Relaxed structures: ZnS0.1875Se0.8125/ZnS0.6875Se0.25Te0.0625 on Zn0.25Mg0.75S(001)

Each layer is strained to the substrate's lattice, and an alloy is one quasirandom cell.

Bulk ZnS0.6875Se0.25Te0.0625, strained in its (001) plane (11 S, 4 Se, 1 Te and 16 Zn atoms), relaxed in r2SCAN+rVV10:
32
Lattice="7.8885 0 0 0 7.8885 0 0 0 10.724" pbc="T T T"
Zn 7.882 0.009 0.629
Zn 7.888 3.936 0.618
Zn 3.942 3.946 0.772
Zn 3.951 7.888 0.785
S 1.914 0.016 1.981
S 5.975 0.016 1.981
S 1.913 3.929 1.98
S 5.973 3.929 1.98
Zn 1.813 5.916 3.234
Zn 6.073 5.922 3.222
Zn 1.893 1.973 3.306
Zn 5.994 1.966 3.294
Se 3.952 1.957 4.659
S 7.879 1.962 4.675
Te 3.95 5.926 4.671
S 7.879 5.928 4.682
Zn 7.884 0.007 6.005
Zn 7.832 3.939 5.952
Zn 3.946 0.088 6.215
Zn 4.013 3.851 6.164
S 1.913 0.018 7.397
S 5.975 0.016 7.402
Se 1.917 3.929 7.401
S 5.982 3.928 7.408
Zn 5.999 1.969 8.706
Zn 5.987 5.92 8.684
Zn 1.902 5.979 8.73
Zn 1.89 1.911 8.761
Se 3.956 1.964 10.072
S 7.875 1.964 10.079
Se 3.954 5.925 10.068
S 7.877 5.926 10.071

A superlattice of the two layers (22 S, 24 Se, 2 Te and 48 Zn atoms), relaxed in r2SCAN:
96
Lattice="7.8885 0 0 0 7.8885 0 0 0 32.9259" pbc="T T T"
Zn 0.057 0.008 0.649
Zn 0.002 3.94 0.602
Zn 3.95 3.828 0.828
Zn 3.873 0.111 0.861
S 1.908 0.038 2.118
Se 5.968 0.036 2.113
Se 1.912 3.915 2.131
Se 5.981 3.909 2.149
Zn 1.951 5.985 3.436
Zn 1.873 1.914 3.529
Zn 5.931 5.935 3.507
Zn 6.017 1.952 3.61
Se 3.922 1.948 4.886
Se 0.021 5.938 4.921
Se 3.92 5.943 4.88
S 0.026 1.948 4.964
Zn 0.061 0.047 6.33
Zn 0.011 3.893 6.262
Zn 3.932 3.944 6.275
Zn 3.88 0.003 6.355
S 1.966 0.006 7.701
Se 5.92 0.005 7.695
Se 1.969 3.941 7.704
Se 5.919 3.939 7.696
Zn 1.972 1.91 9.062
Zn 5.914 1.964 9.129
Zn 5.919 5.925 9.121
Zn 1.968 5.98 9.057
Se 3.921 1.949 10.522
Se 0.02 1.95 10.524
Se 0.021 5.939 10.523
Se 3.922 5.939 10.523
Zn 0.014 3.946 11.917
Zn 3.928 3.94 11.917
Zn 3.879 0.005 11.992
Zn 0.059 7.888 11.988
Se 5.915 0.006 13.349
Se 5.916 3.936 13.331
S 1.967 0.008 13.356
Se 1.97 3.939 13.357
Zn 1.928 1.914 14.734
Zn 1.976 5.98 14.703
Zn 5.958 1.973 14.784
Zn 5.903 5.912 14.752
S 0.012 1.966 16.084
Se 0.01 5.921 16.135
Se 3.929 1.965 16.15
Se 3.927 5.924 16.174
Zn 0.002 0.086 17.464
Zn 0.008 3.857 17.458
Zn 3.936 0.01 17.603
Zn 3.927 3.935 17.589
S 1.916 0.034 18.823
S 5.967 0.035 18.797
S 1.915 3.91 18.824
S 5.963 3.91 18.799
Zn 6.072 5.924 20.028
Zn 5.979 1.965 20.143
Zn 1.81 5.916 20.055
Zn 1.901 1.972 20.165
Se 3.952 1.956 21.522
S 7.874 1.961 21.515
Te 3.952 5.925 21.488
S 7.873 5.928 21.501
Zn 7.884 0.001 22.838
Zn 7.833 3.945 22.784
Zn 4.018 3.864 23.006
Zn 3.947 0.07 23.057
S 1.912 0.011 24.237
S 5.977 0.01 24.239
Se 1.918 3.935 24.239
S 5.987 3.932 24.245
Zn 6.003 1.967 25.539
Zn 5.991 5.92 25.527
Zn 1.891 1.912 25.594
Zn 1.902 5.978 25.582
Se 3.962 1.962 26.909
S 7.875 1.961 26.921
Se 3.962 5.926 26.911
S 7.875 5.926 26.918
Zn 7.879 0.008 28.206
Zn 7.884 3.934 28.187
Zn 3.955 3.944 28.334
Zn 3.964 0 28.353
S 1.922 0.012 29.539
S 1.92 3.931 29.532
S 5.977 0.014 29.571
S 5.975 3.931 29.564
Zn 1.894 1.975 30.849
Zn 1.829 5.912 30.792
Zn 6.07 5.921 30.824
Zn 6.003 1.968 30.887
S 0.018 1.964 32.247
Se 3.935 1.962 32.219
S 0.018 5.927 32.256
Te 3.938 5.921 32.27
